Relaxed point defects in In4SbTe3 (I4/mmm)

Each is one defect in a periodic cell, named by the atoms that it adds and removes. Nearby atoms may have rearranged, and its site needn't be the most stable one. Unless it was free, the lattice is the bulk crystal's, which may come from another functional.

One interstitial H atom (HIn16Sb4Te12), relaxed in r2SCAN+rVV10 with the lattice free:
33
Lattice="6.2321 6.1538 0 -0.0001 6.1538 12.2327 0.0002 -24.615 -24.4654" pbc="T T T"
Te 0.003 -21.589 -21.392
Te 3.108 -18.517 -21.416
H 4.724 -15.435 -18.358
Te 6.221 -12.388 -18.358
In 3.128 -15.435 -15.36
Te 0.003 -15.435 -15.295
Te 3.108 -12.354 -15.3
In 6.221 -12.358 -15.252
In 3.115 -12.359 -12.242
Te 3.113 -9.282 -12.229
In 6.23 -9.282 -12.237
Sb 6.229 -6.205 -12.242
Te 0.003 -9.282 -9.188
Te 3.107 -6.201 -9.183
In 6.221 -6.204 -9.232
In 3.128 -9.282 -9.123
Sb 2.863 -9.282 -6.125
In 3.124 -6.228 -6.125
Sb 3.226 -3.128 -6.125
In 6.154 -3.128 -6.125
Te 6.221 -0.022 -6.125
Te 0.003 -3.128 -3.092
In 3.134 -3.128 -3.096
Te 3.107 -0.055 -3.067
In 6.221 -0.052 -3.019
In 3.114 -0.051 -0.009
Te 3.113 3.026 -0.022
In 6.23 3.026 -0.014
Sb 6.228 6.103 -0.009
In 6.221 6.102 3.001
In 3.134 3.026 3.078
In 0.363 3.026 6.107
In 3.124 6.126 6.107
